Relaxed structures from a DFT study of Sn on Ge's site in SiGe (F-43m)

They can include metastable forms and reference structures, such as a clean host or a free molecule. Learned potentials proposed many of the starting structures, and made any amorphous part.

A periodic cell (Ge127Si128Sn), relaxed in HSE06:
256
Lattice="-11.1025 11.1025 11.1025 11.1025 -11.1025 11.1025 11.1025 11.1025 -11.1025" pbc="T T T"
Si 9.714 9.715 -9.714
Ge 8.326 8.327 -8.327
Si 9.715 6.94 -6.94
Ge 8.326 5.552 -5.551
Ge 5.55 8.327 -5.551
Ge 11.101 8.327 -5.553
Ge 8.321 11.103 -5.556
Ge 5.551 13.878 -5.551
Si 9.713 4.163 -4.164
Si 6.937 6.94 -4.163
Si 12.488 6.937 -4.166
Si 4.163 9.715 -4.163
Si 9.706 9.714 -4.172
Si 6.938 12.49 -4.164
Si 4.164 15.265 -4.163
Si 4.161 4.184 -4.143
Ge 2.773 2.778 -2.772
Ge 8.326 2.775 -2.775
Ge 19.427 2.775 -2.774
Ge 16.653 5.538 -2.789
Ge 5.551 5.564 -2.762
Ge 11.101 5.55 -2.776
Ge 2.775 8.328 -2.774
Ge 8.325 8.327 -2.777
Ge 13.875 8.324 -2.779
Ge 5.55 11.102 -2.776
Ge 11.089 11.103 -2.789
Ge 2.776 13.878 -2.777
Ge 8.326 13.877 -2.775
Ge 5.55 16.641 -2.763
Si 4.162 1.389 -1.387
Si 9.715 1.387 -1.387
Si 15.266 1.387 -1.388
Si 20.809 1.388 -1.38
Si 1.385 4.165 -1.385
Si 6.938 4.164 -1.387
Si 12.488 4.16 -1.389
Si 18.04 4.162 -1.388
Si 4.162 6.947 -1.38
Si 9.711 6.937 -1.389
Si 15.264 6.919 -1.408
Si 1.388 9.715 -1.388
Si 6.938 9.715 -1.388
Si 12.469 9.713 -1.408
Si 4.163 12.49 -1.388
Si 9.713 12.489 -1.389
Si 1.39 15.268 -1.389
Si 6.939 15.258 -1.38
Ge 2.775 0 0
Ge 8.326 0 0
Ge 13.882 0 0.005
Ge 19.424 -0.001 0.005
Ge -0.002 2.775 0.001
Ge 5.55 2.776 0
Ge 11.101 2.774 0.001
Ge 16.653 2.775 0
Ge 8.325 5.55 0.001
Ge 13.875 5.547 -0.002
Ge 2.775 5.552 0.002
Ge 0 8.327 0
Ge 5.551 8.331 0.005
Ge 11.098 8.324 -0.002
Ge 2.775 11.103 0
Ge 8.326 11.102 0
Ge 0.003 13.881 -0.002
Ge 5.55 13.873 0.005
Ge 2.777 16.655 0
Ge 0.001 19.431 0
Si 4.165 -1.386 1.387
Si 9.714 -1.388 1.388
Si 15.267 -1.388 1.39
Si 1.387 1.387 1.388
Si 6.936 1.386 1.388
Si 12.49 1.387 1.388
Si 18.039 1.388 1.39
Si -1.388 4.162 1.389
Si 4.163 4.163 1.388
Si 9.706 4.155 1.388
Si 15.264 4.162 1.387
Si 1.388 6.939 1.389
Si 6.938 6.939 1.388
Si 12.469 6.919 1.386
Si -1.386 9.716 1.389
Si 4.162 9.717 1.39
Si 9.713 9.713 1.387
Si 1.388 12.491 1.387
Si 6.939 12.488 1.39
Si -1.368 15.286 1.386
Si 4.163 15.266 1.388
Si 1.395 18.05 1.387
Ge 2.78 -2.771 2.776
Ge 8.321 -2.771 2.775
Ge 13.877 -2.775 2.776
Ge -0.001 0 2.776
Ge 5.551 0 2.776
Ge 11.102 0 2.776
Ge 16.653 0 2.776
Ge -2.776 2.775 2.776
Ge 2.78 2.771 2.775
Ge 8.321 2.771 2.776
Ge 13.877 2.775 2.776
Ge 0.012 5.538 2.776
Ge 11.089 5.538 2.776
Ge 16.653 5.547 2.776
Ge 5.551 5.551 2.776
Ge -2.749 8.299 2.778
Ge 2.775 8.327 2.776
Ge 8.326 8.326 2.775
Ge 13.85 8.299 2.773
Ge 0.003 11.103 2.776
Ge 5.551 11.102 2.776
Ge 11.098 11.102 2.776
Ge -2.749 13.906 2.774
Ge 2.775 13.878 2.776
Ge 0.013 16.667 2.776
Si 4.163 -4.163 4.163
Si 9.706 -4.156 4.164
Si 15.264 -4.162 4.165
Si 1.387 -1.387 4.163
Si 6.936 -1.386 4.164
Si 12.49 -1.388 4.163
Si 18.039 -1.388 4.161
Si -1.389 1.387 4.163
Si 4.165 1.386 4.164
Si 9.714 1.387 4.163
Si 15.267 1.388 4.162
Si -4.163 4.162 4.165
Si 1.395 4.155 4.164
Si 6.938 4.163 4.163
Si 12.489 4.162 4.163
Si -1.368 6.919 4.165
Si 4.163 6.939 4.163
Si 9.713 6.938 4.163
Si -4.085 9.636 4.242
Si 1.389 9.713 4.165
Si 6.939 9.717 4.161
Si 12.487 9.716 4.162
Si -1.386 12.489 4.163
Si 4.163 12.488 4.161
Si 1.388 15.266 4.163
Ge 13.882 -0.001 5.547
Ge 5.55 8.331 5.547
Ge 5.551 13.873 5.547
Ge 2.776 16.653 5.55
Ge 8.325 -5.55 5.551
Ge 13.875 -5.548 5.554
Ge 5.55 -2.776 5.551
Ge 11.101 -2.774 5.551
Ge 2.775 0 5.551
Ge 8.326 0 5.551
Ge 0 2.774 5.551
Ge 5.551 2.776 5.551
Ge 11.103 2.775 5.55
Ge -2.774 5.548 5.553
Ge 2.776 5.55 5.551
Ge 8.326 5.552 5.55
Ge 13.878 5.551 5.551
Ge -5.55 8.299 5.579
Ge 0.003 8.325 5.554
Ge 11.101 8.327 5.551
Ge -2.748 11.101 5.579
Ge 2.775 11.102 5.552
Ge 8.326 11.103 5.551
Ge -5.554 13.906 5.579
Ge 0 13.878 5.551
Si 9.711 -6.938 6.941
Si 6.938 -4.164 6.938
Si 12.488 -4.161 6.941
Si 4.161 -1.389 6.938
Si 9.714 -1.387 6.938
Si 1.386 1.387 6.938
Si 6.94 1.389 6.938
Si 12.498 1.388 6.931
Si -1.387 4.16 6.941
Si 4.164 4.164 6.938
Si 9.715 4.165 6.936
Si 1.39 6.937 6.941
Si 6.939 6.947 6.931
Si 12.491 6.939 6.938
Si -6.939 9.716 6.942
Si 4.163 9.715 6.939
Si 9.713 9.715 6.94
Si -4.165 12.489 6.942
Si 1.388 12.489 6.94
Si 6.938 12.49 6.939
Si 4.163 15.258 6.931
Si -4.162 6.919 6.959
Si -1.368 9.713 6.959
Ge 11.101 -5.551 8.328
Ge 8.326 -2.776 8.327
Ge 5.55 0 8.324
Ge 11.115 0 8.314
Ge 2.775 2.775 8.326
Ge 8.328 2.778 8.323
Ge 0 5.55 8.328
Ge 5.551 5.564 8.314
Ge 11.103 5.552 8.326
Ge -8.327 8.327 8.327
Ge -2.774 8.325 8.331
Ge 2.776 8.327 8.328
Ge 8.326 8.328 8.326
Ge -5.552 11.102 8.33
Ge 0.013 11.102 8.34
Ge 5.551 11.102 8.327
Ge 11.089 11.102 8.34
Ge 2.776 13.877 8.326
Si 9.713 -4.163 9.716
Si 6.937 -1.387 9.713
Si 4.164 1.386 9.712
Si 9.734 1.389 9.695
Si 1.388 4.162 9.715
Si 6.94 4.183 9.695
Si -6.939 6.939 9.716
Si -1.387 6.937 9.718
Si 4.164 6.94 9.714
Si 9.716 6.942 9.713
Si -9.716 9.715 9.716
Si -4.163 9.713 9.716
Si 1.395 9.714 9.723
Si 6.938 9.715 9.715
Ge 8.326 -5.552 11.103
Ge 5.548 -2.803 11.075
Ge 2.747 -0.002 11.075
Ge 8.354 0.002 11.075
Ge -0.001 2.775 11.103
Ge 5.553 2.803 11.075
Ge -2.777 5.55 11.104
Ge 2.775 5.552 11.103
Ge 8.329 5.555 11.1
Ge -5.552 8.327 11.103
Ge 0 8.327 11.104
Ge 5.551 8.327 11.102
Si 4.084 -1.466 12.412
Si 7.017 1.466 12.412
Si 6.937 -4.166 12.492
Si 1.385 1.386 12.491
Si -1.39 4.164 12.491
Si 4.164 4.166 12.492
Si -4.164 6.939 12.491
Si 1.387 6.94 12.491
Si 6.94 6.94 12.489
Sn 5.551 0 13.878
Ge -2.777 2.776 13.878
Ge 2.747 2.803 13.88
Ge -5.552 5.551 13.878
Ge -0.014 5.564 13.878
Ge 5.551 5.555 13.878
Si 4.164 -4.166 15.265
Si -1.39 1.389 15.267
Si 4.084 1.466 15.344
Si -4.164 4.163 15.265
Si 1.367 4.183 15.268
Si 6.937 4.166 15.265
Ge 2.748 0.002 16.681
Ge -0.005 2.778 16.656
Si 1.367 1.389 18.062

A periodic cell (Ge127Si128Sn), relaxed in DD-r2SCAN (7.7% exact exchange):
256
Lattice="-11.077 11.077 11.077 11.077 -11.077 11.077 11.077 11.077 -11.077" pbc="T T T"
Si 9.692 9.693 -9.692
Ge 8.307 8.308 -8.308
Si 9.692 6.924 -6.924
Ge 8.307 5.539 -5.539
Ge 5.538 8.308 -5.538
Ge 11.075 8.308 -5.54
Ge 8.302 11.077 -5.543
Ge 5.538 13.846 -5.538
Si 9.691 4.153 -4.155
Si 6.922 6.924 -4.153
Si 12.459 6.921 -4.157
Si 4.154 9.693 -4.154
Si 9.684 9.692 -4.162
Si 6.922 12.461 -4.154
Si 4.154 15.23 -4.153
Si 4.152 4.174 -4.133
Ge 2.766 2.772 -2.765
Ge 8.307 2.769 -2.768
Ge 19.383 2.769 -2.768
Ge 11.075 5.538 -2.77
Ge 16.615 5.525 -2.782
Ge 5.538 5.552 -2.756
Ge 2.769 8.309 -2.768
Ge 8.306 8.308 -2.77
Ge 13.843 8.305 -2.773
Ge 5.538 11.077 -2.769
Ge 11.063 11.077 -2.782
Ge 2.77 13.846 -2.77
Ge 8.307 13.845 -2.768
Ge 5.538 16.602 -2.756
Si 4.152 1.386 -1.383
Si 9.692 1.384 -1.383
Si 15.231 1.384 -1.384
Si 20.761 1.385 -1.376
Si 1.382 4.156 -1.381
Si 6.922 4.154 -1.383
Si 12.459 4.151 -1.386
Si 17.999 4.153 -1.385
Si 4.153 6.931 -1.376
Si 9.689 6.921 -1.386
Si 15.229 6.903 -1.405
Si 1.385 9.693 -1.385
Si 6.922 9.693 -1.384
Si 12.441 9.691 -1.405
Si 4.154 12.461 -1.384
Si 9.691 12.461 -1.385
Si 1.387 15.233 -1.386
Si 6.923 15.223 -1.376
Ge 2.769 0 0.001
Ge 8.307 0 0.001
Ge 13.85 0 0.005
Ge 19.379 0 0.005
Ge -0.002 2.769 0.002
Ge 5.538 2.769 0.001
Ge 11.075 2.768 0.001
Ge 16.615 2.769 0
Ge 2.769 5.54 0.002
Ge 8.306 5.537 0.001
Ge 13.843 5.535 -0.002
Ge 0 8.308 0.001
Ge 5.538 8.313 0.005
Ge 11.072 8.305 -0.002
Ge 2.769 11.077 0
Ge 8.307 11.077 0
Ge 0.003 13.849 -0.002
Ge 5.537 13.841 0.005
Ge 2.77 16.617 0.001
Ge 0.001 19.386 0.001
Si 4.155 -1.383 1.384
Si 9.692 -1.384 1.385
Si 15.232 -1.385 1.387
Si 1.384 1.384 1.385
Si 6.92 1.383 1.385
Si 12.461 1.384 1.385
Si 17.997 1.385 1.387
Si 9.684 4.146 1.385
Si -1.385 4.153 1.386
Si 4.154 4.154 1.385
Si 15.229 4.153 1.384
Si 1.385 6.923 1.386
Si 6.922 6.923 1.385
Si 12.441 6.903 1.383
Si -1.383 9.694 1.386
Si 4.153 9.694 1.387
Si 9.691 9.691 1.384
Si 1.385 12.463 1.384
Si 6.923 12.46 1.387
Si 4.154 15.231 1.385
Si -1.365 15.251 1.383
Si 1.392 18.008 1.384
Ge 2.773 -2.764 2.77
Ge 8.302 -2.764 2.769
Ge 13.846 -2.769 2.77
Ge -0.001 0 2.769
Ge 5.538 0 2.769
Ge 11.076 0 2.77
Ge 16.615 0 2.769
Ge -2.77 2.769 2.77
Ge 2.773 2.764 2.769
Ge 8.302 2.764 2.77
Ge 13.846 2.769 2.769
Ge 0.013 5.525 2.769
Ge 5.538 5.538 2.77
Ge 11.063 5.525 2.77
Ge 16.615 5.535 2.77
Ge -2.742 8.28 2.772
Ge 2.769 8.308 2.77
Ge 8.307 8.308 2.769
Ge 13.818 8.28 2.767
Ge 0.003 11.077 2.769
Ge 5.538 11.077 2.769
Ge 11.073 11.077 2.769
Ge 2.769 13.846 2.769
Ge -2.742 13.874 2.767
Ge 0.013 16.629 2.77
Si 4.154 -4.154 4.154
Si 15.229 -4.153 4.155
Si 9.684 -4.146 4.155
Si 1.384 -1.384 4.154
Si 6.92 -1.383 4.154
Si 12.461 -1.384 4.154
Si 17.997 -1.385 4.152
Si -1.385 1.384 4.154
Si 4.155 1.382 4.154
Si 9.692 1.384 4.154
Si 15.232 1.385 4.152
Si 1.392 4.146 4.154
Si -4.153 4.153 4.155
Si 6.922 4.154 4.154
Si 12.461 4.153 4.153
Si -1.365 6.903 4.156
Si 4.154 6.923 4.154
Si 9.691 6.923 4.153
Si -4.075 9.613 4.234
Si 1.385 9.691 4.155
Si 6.923 9.694 4.152
Si -1.383 12.46 4.153
Si 4.153 12.46 4.152
Si 1.385 15.231 4.153
Ge 8.306 -5.537 5.538
Ge 13.843 -5.535 5.541
Ge 5.538 -2.769 5.538
Ge 11.075 -2.768 5.538
Ge 2.769 0 5.538
Ge 8.307 0 5.538
Ge 13.85 -0.001 5.534
Ge 0.001 2.768 5.538
Ge 5.538 2.769 5.538
Ge 11.078 2.769 5.537
Ge -2.767 5.535 5.541
Ge 2.77 5.537 5.538
Ge 8.307 5.54 5.537
Ge 13.846 5.538 5.539
Ge 0.003 8.305 5.541
Ge 5.537 8.313 5.534
Ge 11.076 8.308 5.539
Ge 2.769 11.077 5.539
Ge 8.307 11.077 5.539
Ge 0 13.846 5.539
Ge 5.538 13.842 5.534
Ge 2.769 16.614 5.537
Ge -5.537 8.28 5.567
Ge -2.742 11.075 5.567
Ge -5.541 13.874 5.567
Si 9.689 -6.921 6.925
Si 6.922 -4.154 6.922
Si 12.459 -4.151 6.925
Si 4.152 -1.386 6.922
Si 9.692 -1.384 6.923
Si 1.383 1.384 6.922
Si 6.924 1.386 6.922
Si 12.469 1.385 6.915
Si -1.383 4.151 6.925
Si 4.154 4.154 6.922
Si 9.694 4.156 6.92
Si -4.153 6.903 6.944
Si 1.387 6.921 6.925
Si 6.923 6.931 6.915
Si 12.462 6.924 6.922
Si -6.923 9.694 6.926
Si -1.365 9.691 6.944
Si 4.154 9.693 6.923
Si 9.691 9.693 6.924
Si -4.156 12.46 6.926
Si 1.385 12.461 6.924
Si 6.922 12.461 6.923
Si 4.153 15.223 6.915
Ge 11.075 -5.537 8.309
Ge 8.307 -2.769 8.308
Ge 5.538 0 8.305
Ge 11.09 0 8.295
Ge 2.769 2.769 8.307
Ge 8.31 2.772 8.304
Ge 0 5.537 8.309
Ge 11.077 5.539 8.307
Ge 5.538 5.552 8.295
Ge -8.308 8.308 8.309
Ge -2.767 8.305 8.312
Ge 2.77 8.308 8.309
Ge 8.307 8.309 8.307
Ge -5.539 11.077 8.311
Ge 0.013 11.077 8.321
Ge 5.538 11.077 8.308
Ge 11.063 11.077 8.321
Ge 2.769 13.845 8.307
Si 9.691 -4.153 9.694
Si 6.921 -1.383 9.69
Si 4.155 1.383 9.69
Si 9.712 1.386 9.672
Si 1.385 4.153 9.693
Si 6.924 4.174 9.672
Si -6.923 6.923 9.693
Si -1.383 6.921 9.696
Si 4.154 6.924 9.692
Si 9.694 6.926 9.691
Si -9.694 9.693 9.693
Si -4.153 9.691 9.694
Si 1.392 9.692 9.701
Si 6.922 9.693 9.693
Ge 5.536 -2.797 11.049
Ge 2.741 -0.002 11.049
Ge 8.335 0.002 11.049
Ge 5.54 2.797 11.049
Ge 8.307 -5.539 11.078
Ge -0.001 2.769 11.077
Ge -2.77 5.537 11.079
Ge 2.769 5.539 11.077
Ge 8.31 5.542 11.075
Ge -5.539 8.308 11.078
Ge 0.001 8.308 11.079
Ge 5.538 8.308 11.077
Si 4.073 -1.464 12.382
Si 7.002 1.464 12.382
Si 6.921 -4.156 12.463
Si 1.381 1.383 12.463
Si -1.386 4.154 12.463
Si 4.155 4.156 12.463
Si -4.155 6.923 12.462
Si 1.384 6.924 12.463
Si 6.924 6.924 12.461
Sn 5.538 0 13.847
Ge -2.77 2.769 13.847
Ge 2.741 2.797 13.849
Ge -5.539 5.539 13.846
Ge 5.538 5.542 13.847
Ge -0.014 5.552 13.846
Si 4.154 -4.156 15.23
Si 1.382 -1.383 15.23
Si -1.387 1.386 15.232
Si -4.155 4.154 15.231
Si 1.364 4.174 15.233
Si 6.921 4.156 15.23
Si 4.073 1.465 15.311
Ge 2.741 0.002 16.644
Ge -0.005 2.772 16.618
Si 1.364 1.386 18.021

A periodic cell (Ge127Si128Sn), relaxed in r2SCAN:
256
Lattice="-11.0935 11.0935 11.0935 11.0935 -11.0935 11.0935 11.0935 11.0935 -11.0935" pbc="T T T"
Si 9.706 9.707 -9.706
Ge 8.32 8.32 -8.32
Si 9.707 6.934 -6.934
Ge 8.315 11.094 -5.551
Ge 8.319 5.547 -5.547
Ge 5.546 8.32 -5.546
Ge 11.092 8.321 -5.548
Ge 5.546 13.867 -5.546
Si 9.705 4.159 -4.161
Si 6.932 6.934 -4.159
Si 12.478 6.932 -4.163
Si 4.16 9.707 -4.16
Si 9.698 9.706 -4.168
Si 6.932 12.48 -4.16
Si 4.16 15.253 -4.159
Si 4.158 4.181 -4.139
Ge 2.77 2.776 -2.769
Ge 8.319 2.773 -2.773
Ge 19.411 2.773 -2.772
Ge 11.092 5.546 -2.774
Ge 16.64 5.533 -2.786
Ge 5.546 5.56 -2.76
Ge 2.773 8.322 -2.772
Ge 8.318 8.321 -2.774
Ge 13.864 8.318 -2.777
Ge 5.546 11.093 -2.773
Ge 11.079 11.094 -2.787
Ge 2.774 13.866 -2.774
Ge 8.319 13.865 -2.772
Ge 5.546 16.627 -2.76
Si 4.158 1.388 -1.385
Si 9.707 1.386 -1.386
Si 15.253 1.386 -1.386
Si 20.791 1.387 -1.378
Si 1.384 4.162 -1.383
Si 6.932 4.161 -1.386
Si 12.478 4.157 -1.388
Si 18.025 4.159 -1.387
Si 4.159 6.942 -1.378
Si 9.703 6.932 -1.388
Si 15.251 6.913 -1.407
Si 1.387 9.708 -1.387
Si 6.932 9.707 -1.386
Si 12.459 9.705 -1.407
Si 4.16 12.48 -1.386
Si 9.705 12.479 -1.387
Si 6.933 15.245 -1.378
Si 1.389 15.255 -1.388
Ge 2.773 0 0.001
Ge 8.32 0 0.001
Ge 13.871 0 0.005
Ge 19.408 0 0.005
Ge -0.002 2.773 0.002
Ge 5.546 2.774 0.001
Ge 11.092 2.772 0.001
Ge 16.639 2.773 0
Ge 2.773 5.548 0.002
Ge 8.318 5.545 0.001
Ge 13.864 5.543 -0.002
Ge 0 8.32 0
Ge 5.547 8.325 0.005
Ge 11.089 8.318 -0.002
Ge 2.773 11.094 0
Ge 8.319 11.093 0
Ge 0.003 13.869 -0.002
Ge 5.546 13.862 0.005
Ge 2.774 16.641 0.001
Ge 0.001 19.415 0.001
Si 4.162 -1.385 1.387
Si 9.706 -1.386 1.387
Si 15.255 -1.387 1.389
Si 1.386 1.386 1.387
Si 6.931 1.385 1.387
Si 12.48 1.386 1.387
Si 18.024 1.387 1.389
Si -1.387 4.159 1.388
Si 4.16 4.16 1.387
Si 9.698 4.152 1.387
Si 15.252 4.159 1.386
Si 1.387 6.933 1.388
Si 6.932 6.934 1.387
Si 12.459 6.913 1.385
Si -1.385 9.708 1.388
Si 4.159 9.709 1.389
Si 9.705 9.705 1.386
Si 1.387 12.481 1.386
Si 6.933 12.478 1.389
Si -1.367 15.274 1.385
Si 4.16 15.253 1.387
Si 1.394 18.035 1.387
Ge 2.778 -2.769 2.774
Ge 8.315 -2.769 2.773
Ge 13.866 -2.773 2.774
Ge -0.001 0 2.774
Ge 5.546 0 2.774
Ge 11.093 0 2.774
Ge 16.64 0 2.774
Ge -2.774 2.773 2.774
Ge 2.778 2.769 2.773
Ge 8.315 2.768 2.774
Ge 13.866 2.773 2.773
Ge 0.013 5.533 2.774
Ge 5.546 5.547 2.774
Ge 11.079 5.533 2.774
Ge 16.64 5.543 2.774
Ge -2.746 8.292 2.776
Ge 2.773 8.32 2.774
Ge 8.319 8.32 2.773
Ge 13.838 8.292 2.771
Ge 0.003 11.093 2.774
Ge 5.546 11.093 2.774
Ge 11.089 11.093 2.774
Ge -2.746 13.895 2.771
Ge 2.773 13.867 2.773
Ge 0.013 16.654 2.774
Si 4.16 -4.16 4.16
Si 9.698 -4.152 4.161
Si 15.252 -4.159 4.162
Si 1.386 -1.386 4.16
Si 6.931 -1.385 4.161
Si 12.48 -1.386 4.16
Si 18.024 -1.387 4.158
Si -1.387 1.386 4.16
Si 4.162 1.385 4.161
Si 9.706 1.386 4.16
Si 15.255 1.387 4.158
Si -4.159 4.159 4.162
Si 1.394 4.152 4.161
Si 6.932 4.16 4.16
Si 12.479 4.159 4.159
Si -1.367 6.913 4.162
Si 4.16 6.934 4.16
Si 9.705 6.933 4.159
Si -4.08 9.626 4.241
Si 1.387 9.706 4.162
Si 6.933 9.709 4.158
Si -1.385 12.479 4.159
Si 4.159 12.478 4.158
Si 1.387 15.254 4.159
Ge 8.318 -5.545 5.547
Ge 13.864 -5.543 5.549
Ge 5.546 -2.774 5.547
Ge 11.092 -2.772 5.547
Ge 2.773 0 5.547
Ge 8.32 0 5.547
Ge 13.871 0 5.542
Ge 0.001 2.772 5.546
Ge 5.546 2.773 5.547
Ge 11.094 2.773 5.546
Ge -2.771 5.543 5.549
Ge 2.774 5.545 5.547
Ge 8.319 5.548 5.546
Ge 13.866 5.546 5.547
Ge 0.003 8.318 5.549
Ge 5.546 8.325 5.542
Ge 11.092 8.32 5.547
Ge 2.773 11.093 5.547
Ge 8.319 11.094 5.547
Ge 0 13.867 5.547
Ge 5.547 13.862 5.542
Ge 2.773 16.639 5.545
Ge -5.545 8.292 5.575
Ge -2.746 11.091 5.575
Ge -5.55 13.895 5.575
Si 9.703 -6.932 6.935
Si 6.932 -4.161 6.933
Si 12.478 -4.157 6.935
Si 4.158 -1.388 6.932
Si 9.707 -1.386 6.933
Si 1.386 1.386 6.933
Si 6.934 1.388 6.932
Si 12.488 1.387 6.925
Si -1.385 4.157 6.935
Si 4.16 4.161 6.933
Si 9.708 4.162 6.93
Si 1.389 6.932 6.935
Si 6.933 6.942 6.925
Si 12.48 6.934 6.933
Si -6.933 9.708 6.936
Si 4.16 9.707 6.934
Si 9.705 9.708 6.934
Si -4.162 12.479 6.936
Si 1.387 12.479 6.934
Si 6.932 12.48 6.934
Si 4.159 15.245 6.925
Si -4.159 6.913 6.954
Si -1.367 9.705 6.954
Ge 11.092 -5.546 8.321
Ge 8.319 -2.773 8.32
Ge 5.546 0 8.317
Ge 11.106 0 8.307
Ge 2.773 2.773 8.32
Ge 8.322 2.776 8.316
Ge 0 5.546 8.321
Ge 11.094 5.548 8.319
Ge 5.546 5.56 8.307
Ge -8.32 8.32 8.321
Ge -2.771 8.318 8.324
Ge 2.774 8.321 8.322
Ge 8.319 8.322 8.319
Ge -5.547 11.093 8.324
Ge 0.013 11.094 8.334
Ge 5.546 11.093 8.32
Ge 11.079 11.093 8.334
Ge 2.773 13.865 8.319
Si 9.705 -4.159 9.708
Si 6.932 -1.385 9.705
Si 4.161 1.385 9.705
Si 9.727 1.388 9.686
Si 1.387 4.159 9.708
Si 6.935 4.181 9.686
Si -6.933 6.933 9.708
Si -1.385 6.932 9.71
Si 4.16 6.934 9.706
Si 9.708 6.937 9.705
Si -9.708 9.708 9.708
Si -4.159 9.706 9.708
Si 1.394 9.706 9.715
Si 6.932 9.707 9.707
Ge 8.319 -5.547 11.094
Ge 5.544 -2.802 11.065
Ge 2.744 -0.002 11.065
Ge 8.348 0.002 11.065
Ge -0.001 2.773 11.094
Ge 5.548 2.802 11.065
Ge -2.774 5.545 11.095
Ge 2.773 5.547 11.094
Ge 8.322 5.551 11.091
Ge -5.547 8.32 11.094
Ge 0.001 8.321 11.095
Ge 5.546 8.32 11.094
Si 4.079 -1.467 12.4
Si 7.013 1.467 12.4
Si 6.932 -4.163 12.482
Si 1.384 1.385 12.482
Si -1.388 4.161 12.481
Si 4.161 4.163 12.482
Si -4.161 6.934 12.481
Si 1.386 6.934 12.481
Si 6.934 6.935 12.479
Sn 5.546 0 13.867
Ge -2.774 2.774 13.867
Ge 2.744 2.802 13.869
Ge -5.547 5.547 13.867
Ge -0.014 5.56 13.867
Ge 5.546 5.55 13.867
Si 4.161 -4.163 15.253
Si 1.384 -1.385 15.253
Si -1.389 1.388 15.255
Si 4.079 1.467 15.334
Si -4.161 4.16 15.253
Si 1.365 4.181 15.255
Si 6.932 4.163 15.253
Ge -0.005 2.776 16.643
Ge 2.744 0.002 16.669
Si 1.365 1.388 18.048
